Relaxed structures from a DFT study of Rh(CH3C(CH2)CH3)Cl2 adsorbed on Al/Rh-terminated RhAl(110)

They can include metastable forms and reference structures, such as a clean host or a free molecule. Learned potentials proposed many of the starting structures, and made any amorphous part.

A slab (Al32C4Cl2H8Rh33), relaxed in rev-vdW-DF2 with the first 32 atoms held:
79
Lattice="10.3569 0 0 -3.4523 9.7646 0 0 0 25" pbc="T T F"
Rh 0.863 1.221 6
Al 3.452 1.221 6
Rh 6.042 1.221 6
Al 8.631 1.221 6
Al 0 3.662 6
Rh 2.589 3.662 6
Al 5.178 3.662 6
Rh 7.768 3.662 6
Rh -0.863 6.103 6
Al 1.726 6.103 6
Rh 4.315 6.103 6
Al 6.905 6.103 6
Al -1.726 8.544 6
Rh 0.863 8.544 6
Al 3.452 8.544 6
Rh 6.042 8.544 6
Al 0 0 8.114
Rh 2.589 0 8.114
Al 5.178 0 8.114
Rh 7.768 0 8.114
Rh -0.863 2.441 8.114
Al 1.726 2.441 8.114
Rh 4.315 2.441 8.114
Al 6.905 2.441 8.114
Al -1.726 4.882 8.114
Rh 0.863 4.882 8.114
Al 3.452 4.882 8.114
Rh 6.042 4.882 8.114
Rh -2.589 7.324 8.114
Al 0 7.324 8.114
Rh 2.589 7.324 8.114
Al 5.179 7.324 8.114
Rh 0.857 1.224 10.179
Al 3.448 1.233 10.231
Rh 6.043 1.207 10.201
Al 5.175 3.649 10.22
Rh 2.575 3.67 10.185
Rh 7.78 3.652 10.188
Rh -0.869 6.115 10.211
Rh 4.316 6.097 10.175
Rh 0.881 8.545 10.214
Al 3.458 8.546 10.226
Rh 6.057 8.54 10.193
Al 8.624 1.209 10.253
Al 0.009 3.67 10.262
Al 1.728 6.091 10.279
Al 6.92 6.095 10.253
Al -1.72 8.542 10.25
Rh 2.594 0.033 12.227
Rh 4.321 2.457 12.237
Rh 6.022 4.83 12.224
Rh 9.499 2.399 12.255
Rh 0.88 4.857 12.301
Rh -2.581 7.328 12.309
Rh 2.72 7.311 12.258
Al 5.251 7.262 12.338
Rh 4.359 9.675 12.271
Al 10.355 0 12.394
Al 1.752 2.45 12.41
Al 6.896 2.398 12.407
Al 8.601 4.777 12.403
Al 3.449 4.859 12.421
Al 0.107 7.382 12.383
Al 5.117 0.088 12.471
Rh -0.885 6.14 14.143
Cl 2.844 8.989 14.31
Cl 7.566 7.504 14.772
H 0.726 4.071 15.134
H 1.669 5.657 15.146
C 0.707 5.154 15.272
H 8.859 3.938 16.202
C -0.246 5.715 16.156
H 0.741 7.648 16.292
C -1.278 4.827 16.81
C 0.066 7.005 16.876
H 8.14 5.365 17.001
H -0.844 7.573 17.112
H -0.892 4.481 17.786
H 0.57 6.772 17.832

A slab (Al32C4Cl2H8Rh33), relaxed in rev-vdW-DF2 with the first 32 atoms held:
79
Lattice="10.3569 0 0 -3.4523 9.7646 0 0 0 25" pbc="T T F"
Rh 0.863 1.221 6
Al 3.452 1.221 6
Rh 6.042 1.221 6
Al 8.631 1.221 6
Al 0 3.662 6
Rh 2.589 3.662 6
Al 5.178 3.662 6
Rh 7.768 3.662 6
Rh -0.863 6.103 6
Al 1.726 6.103 6
Rh 4.315 6.103 6
Al 6.905 6.103 6
Al -1.726 8.544 6
Rh 0.863 8.544 6
Al 3.452 8.544 6
Rh 6.042 8.544 6
Al 0 0 8.114
Rh 2.589 0 8.114
Al 5.178 0 8.114
Rh 7.768 0 8.114
Rh -0.863 2.441 8.114
Al 1.726 2.441 8.114
Rh 4.315 2.441 8.114
Al 6.905 2.441 8.114
Al -1.726 4.882 8.114
Rh 0.863 4.882 8.114
Al 3.452 4.882 8.114
Rh 6.042 4.882 8.114
Rh -2.589 7.324 8.114
Al 0 7.324 8.114
Rh 2.589 7.324 8.114
Al 5.179 7.324 8.114
Rh 0.857 1.234 10.203
Al 3.458 1.21 10.244
Rh 6.045 1.221 10.19
Al 0.005 3.674 10.247
Rh 2.589 3.659 10.192
Al 5.173 3.657 10.244
Rh 7.77 3.661 10.203
Rh -0.859 6.101 10.194
Al 1.72 6.114 10.25
Rh 4.316 6.088 10.207
Al -1.728 8.539 10.236
Rh 0.858 8.546 10.178
Al 3.453 8.544 10.233
Rh 6.043 8.544 10.178
Al 8.637 1.222 10.264
Al 6.898 6.101 10.265
Rh 4.363 2.396 12.248
Rh 2.597 7.36 12.24
Rh -0.875 9.725 12.247
Rh -0.861 2.518 12.304
Rh 6.057 4.81 12.29
Rh 0.855 4.912 12.261
Rh -2.595 7.342 12.26
Rh 4.323 9.746 12.255
Al 1.79 2.374 12.367
Al 6.949 2.393 12.394
Al 3.394 4.948 12.39
Al 8.603 4.942 12.39
Al 5.186 7.331 12.397
Al 1.724 9.744 12.415
Al 6.894 9.763 12.401
Al 0.011 7.32 12.453
Rh 2.471 3.637 14.376
Cl 4.669 4.63 14.516
Cl 0.192 2.966 14.575
H 2.497 0.227 14.837
H 4.931 1.299 14.93
C 2.325 0.682 15.837
H 1.252 0.882 15.941
C 4.648 1.65 15.941
C 3.173 1.902 16.026
H 5.251 2.533 16.179
C 2.667 3.092 16.533
H 4.917 0.835 16.636
H -0.833 9.678 16.574
H 1.633 3.142 16.884
H 3.351 3.844 16.936

A slab (Al32C4Cl2H8Rh33), relaxed in rev-vdW-DF2 with the first 32 atoms held:
79
Lattice="10.3569 0 0 -3.4523 9.7646 0 0 0 25" pbc="T T F"
Rh 0.863 1.221 6
Al 3.452 1.221 6
Rh 6.042 1.221 6
Al 8.631 1.221 6
Al 0 3.662 6
Rh 2.589 3.662 6
Al 5.178 3.662 6
Rh 7.768 3.662 6
Rh -0.863 6.103 6
Al 1.726 6.103 6
Rh 4.315 6.103 6
Al 6.905 6.103 6
Al -1.726 8.544 6
Rh 0.863 8.544 6
Al 3.452 8.544 6
Rh 6.042 8.544 6
Al 0 0 8.114
Rh 2.589 0 8.114
Al 5.178 0 8.114
Rh 7.768 0 8.114
Rh -0.863 2.441 8.114
Al 1.726 2.441 8.114
Rh 4.315 2.441 8.114
Al 6.905 2.441 8.114
Al -1.726 4.882 8.114
Rh 0.863 4.882 8.114
Al 3.452 4.882 8.114
Rh 6.042 4.882 8.114
Rh -2.589 7.324 8.114
Al 0 7.324 8.114
Rh 2.589 7.324 8.114
Al 5.179 7.324 8.114
Rh 0.857 1.228 10.183
Al 3.455 1.212 10.245
Rh 6.02 1.235 10.214
Al 8.624 1.215 10.237
Rh 2.613 3.644 10.202
Rh 7.778 3.653 10.198
Rh -0.859 6.098 10.18
Al 1.726 6.096 10.237
Rh 4.316 6.108 10.18
Al 6.909 6.105 10.236
Al -1.719 8.53 10.24
Rh 0.878 8.543 10.195
Rh 6.036 8.547 10.189
Al 0.001 3.665 10.26
Al 5.174 3.673 10.26
Al 3.454 8.546 10.264
Rh 6.051 4.924 12.246
Rh -0.854 9.735 12.226
Rh 4.296 2.413 12.326
Rh 9.519 2.361 12.285
Al 6.888 2.529 12.336
Rh 0.879 4.885 12.251
Rh -2.58 7.299 12.256
Rh 2.589 7.282 12.255
Rh 4.365 9.749 12.266
Al 1.69 2.454 12.372
Al -1.7 4.887 12.426
Al 3.462 4.891 12.41
Al -0.007 7.297 12.434
Al 5.191 7.326 12.435
Al -3.391 9.695 12.376
Al 1.764 9.684 12.465
Rh 5.917 1.396 14.368
Cl 8.336 1.743 14.47
Cl 3.686 2.118 14.703
H 3.624 7.916 14.989
H 1.098 8.029 15.179
H 4.648 9.119 15.832
C 3.703 8.563 15.879
C 1.186 8.727 16.027
H 0.322 9.403 16.023
C 2.502 9.456 16.003
C 6.062 0.99 16.51
H 7.036 1.372 16.827
H 3.737 7.892 16.757
H 1.144 8.11 16.944
H 5.191 1.476 16.955

A slab (Al32C4Cl2H8Rh33), relaxed in rev-vdW-DF2 with the first 32 atoms held:
79
Lattice="10.3569 0 0 -3.4523 9.7646 0 0 0 25" pbc="T T F"
Rh 0.863 1.221 6
Al 3.452 1.221 6
Rh 6.042 1.221 6
Al 8.631 1.221 6
Al 0 3.662 6
Rh 2.589 3.662 6
Al 5.178 3.662 6
Rh 7.768 3.662 6
Rh -0.863 6.103 6
Al 1.726 6.103 6
Rh 4.315 6.103 6
Al 6.905 6.103 6
Al -1.726 8.544 6
Rh 0.863 8.544 6
Al 3.452 8.544 6
Rh 6.042 8.544 6
Al 0 0 8.114
Rh 2.589 0 8.114
Al 5.178 0 8.114
Rh 7.768 0 8.114
Rh -0.863 2.441 8.114
Al 1.726 2.441 8.114
Rh 4.315 2.441 8.114
Al 6.905 2.441 8.114
Al -1.726 4.882 8.114
Rh 0.863 4.882 8.114
Al 3.452 4.882 8.114
Rh 6.042 4.882 8.114
Rh -2.589 7.324 8.114
Al 0 7.324 8.114
Rh 2.589 7.324 8.114
Al 5.179 7.324 8.114
Rh 0.849 1.231 10.165
Al 3.448 1.227 10.237
Rh 6.018 1.222 10.214
Al 8.627 1.222 10.229
Al -0.002 3.665 10.23
Rh 2.616 3.65 10.2
Rh 7.758 3.669 10.175
Rh -0.872 6.125 10.214
Al 1.73 6.103 10.241
Rh 4.314 6.104 10.197
Al -1.733 8.547 10.237
Rh 0.865 8.543 10.195
Al 3.454 8.541 10.241
Rh 6.062 8.522 10.2
Al 5.179 3.66 10.264
Al 6.906 6.103 10.264
Rh 2.525 0.046 12.203
Rh 7.766 0.017 12.224
Rh 9.47 2.458 12.247
Rh 0.847 4.879 12.225
Rh 4.23 2.455 12.317
Rh 6.047 4.879 12.262
Rh 2.616 7.305 12.27
Rh 7.727 7.4 12.317
Al 10.321 0.061 12.426
Al 6.914 2.445 12.389
Al 1.657 2.456 12.427
Al 3.44 4.877 12.425
Al 8.631 4.873 12.389
Al 0.046 7.326 12.433
Al 5.18 7.338 12.424
Al 1.74 9.72 12.432
Rh 0.267 8.966 14.444
Cl 4.688 1.383 14.558
Cl -1.474 7.334 14.56
H 1.983 6.112 15.077
H 3.52 8.236 15.066
C 1.543 6.495 16.014
C 3.022 8.547 16
H 0.514 6.12 16.087
C 1.625 7.995 16.084
H 3.052 9.642 16.056
C 0.578 8.753 16.613
H 2.131 6.063 16.845
H 3.621 8.138 16.834
H -0.316 8.257 17
H 0.769 9.761 16.991

A slab (Al32C4Cl2H8Rh33), relaxed in rev-vdW-DF2 with the first 32 atoms held:
79
Lattice="10.3569 0 0 -3.4523 9.7646 0 0 0 25" pbc="T T F"
Rh 0.863 1.221 6
Al 3.452 1.221 6
Rh 6.042 1.221 6
Al 8.631 1.221 6
Al 0 3.662 6
Rh 2.589 3.662 6
Al 5.178 3.662 6
Rh 7.768 3.662 6
Rh -0.863 6.103 6
Al 1.726 6.103 6
Rh 4.315 6.103 6
Al 6.905 6.103 6
Al -1.726 8.544 6
Rh 0.863 8.544 6
Al 3.452 8.544 6
Rh 6.042 8.544 6
Al 0 0 8.114
Rh 2.589 0 8.114
Al 5.178 0 8.114
Rh 7.768 0 8.114
Rh -0.863 2.441 8.114
Al 1.726 2.441 8.114
Rh 4.315 2.441 8.114
Al 6.905 2.441 8.114
Al -1.726 4.882 8.114
Rh 0.863 4.882 8.114
Al 3.452 4.882 8.114
Rh 6.042 4.882 8.114
Rh -2.589 7.324 8.114
Al 0 7.324 8.114
Rh 2.589 7.324 8.114
Al 5.179 7.324 8.114
Rh 0.865 1.221 10.178
Al 3.451 1.215 10.236
Rh 6.037 1.223 10.178
Al 8.632 1.22 10.233
Rh 2.583 3.675 10.203
Al 5.184 3.652 10.244
Rh 7.771 3.662 10.19
Rh -0.86 6.102 10.203
Al 1.732 6.115 10.247
Rh 4.316 6.1 10.192
Al 6.9 6.098 10.244
Rh 0.867 8.542 10.194
Rh 6.043 8.53 10.207
Al 3.446 8.555 10.249
Al 0.007 3.663 10.264
Al -1.732 8.542 10.265
Rh 7.776 0.036 12.239
Rh 4.304 2.401 12.247
Rh 6.09 4.837 12.248
Rh 2.584 0.018 12.26
Rh -0.854 2.423 12.254
Rh 0.865 4.958 12.305
Rh 7.784 7.251 12.29
Rh 2.583 7.354 12.261
Al 0.008 0.007 12.397
Al 1.717 2.439 12.4
Al 6.903 2.42 12.415
Al -1.682 4.835 12.395
Al 3.516 4.815 12.366
Al -0.027 7.383 12.392
Al 5.121 7.388 12.389
Al 1.738 9.76 12.453
Rh 4.201 6.074 14.376
Cl 6.393 7.083 14.516
Cl 1.926 5.386 14.575
H 4.279 2.661 14.824
H 6.695 3.761 14.937
C 4.093 3.112 15.824
H 3.017 3.297 15.919
C 6.402 4.112 15.944
C 4.924 4.343 16.021
H 6.991 5.004 16.184
C 4.399 5.525 16.531
H 4.393 2.346 16.561
H 6.679 3.304 16.644
H 3.364 5.558 16.879
H 5.07 6.285 16.938
